Relaxed structures from a DFT study of the gas-phase ligand exchange NiCl2 + AlH3 → NiHCl + AlH2Cl

They can include metastable forms and fragments. Learned potentials proposed many of the starting structures.

A free molecule (2 Cl and 1 Ni atoms, triplet), relaxed in ωB97X-D3(BJ):
3
pbc="F F F"
Ni 0 -0.001 0.001
Cl 0.327 1.788 0.982
Cl -0.327 -1.787 -0.983

A free molecule (1 Cl, 1 H and 1 Ni atoms, triplet), relaxed in ωB97X-D3(BJ):
3
pbc="F F F"
Ni -0.193 0.019 -0.312
Cl 0.708 1.386 1.032
H -0.515 -1.405 -0.72

A free molecule (1 Cl, 1 H and 1 Ni atoms, singlet), relaxed in ωB97X-D3(BJ):
3
pbc="F F F"
Ni -0.339 0.134 -0.503
Cl 0.638 1.2 0.998
H -0.298 -1.334 -0.495

The products' complex (1 Al, 2 Cl, 3 H and 1 Ni atoms, triplet), relaxed in ωB97X-D3(BJ):
7
pbc="F F F"
Ni -0.178 1.321 -0.286
Cl -0.345 0.078 1.868
Cl -1.687 -0.418 -1.1
Al 0.066 -1.095 0.07
H 0.504 -2.594 0.097
H 1.04 0.112 -0.608
H 0.601 2.596 -0.041

An intermediate (1 Al, 2 Cl, 3 H and 1 Ni atoms, triplet), relaxed in ωB97X-D3(BJ):
7
pbc="F F F"
Ni 0.052 0.174 1.101
Cl 0.157 0.525 3.177
Cl -0.266 -1.971 -0.147
Al -0.042 -0.069 -1.189
H -0.05 0.175 -2.729
H -1.068 0.736 -0.076
H 1.217 0.43 -0.137
